Relaxed structures from a DFT study of gaseous Bi(NMe2); name: (dimethylamido)bismuth

They can include metastable forms and fragments. An ion may have rearranged or come apart. Learned potentials proposed many of the starting structures.

The neutral form of Bi(NMe2) (1 Bi, 2 C, 6 H and 1 N atoms, triplet), relaxed in ωB97X-D3(BJ):
10
pbc="F F F"
Bi 1.584 -1.194 1.694
C 0.45 -0.408 -1.07
N 0.481 -0.033 0.326
C -0.721 0.641 0.764
H -0.376 -1.097 -1.307
H 0.331 0.482 -1.703
H 1.387 -0.894 -1.355
H -0.876 1.562 0.186
H -0.638 0.922 1.817
H -1.623 0.02 0.647

The cation of Bi(NMe2) (1 Bi, 2 C, 6 H and 1 N atoms, charge +1, doublet), relaxed in ωB97X-D3(BJ):
10
pbc="F F F"
Bi 1.783 -0.869 1.643
C 0.432 -0.459 -1.079
N 0.388 -0.189 0.358
C -0.757 0.617 0.78
H -0.473 -0.995 -1.379
H 0.477 0.486 -1.628
H 1.305 -1.061 -1.334
H -0.734 1.582 0.266
H -0.737 0.786 1.857
H -1.685 0.102 0.516

The anion of Bi(NMe2) (1 Bi, 2 C, 6 H and 1 N atoms, charge -1, doublet), relaxed in ωB97X-D3(BJ):
10
pbc="F F F"
Bi 1.531 -1.328 1.726
C 0.471 -0.355 -1.056
N 0.522 0.017 0.333
C -0.714 0.627 0.749
H -0.33 -1.09 -1.283
H 0.279 0.526 -1.699
H 1.419 -0.801 -1.36
H -0.933 1.532 0.151
H -0.653 0.916 1.8
H -1.592 -0.044 0.639
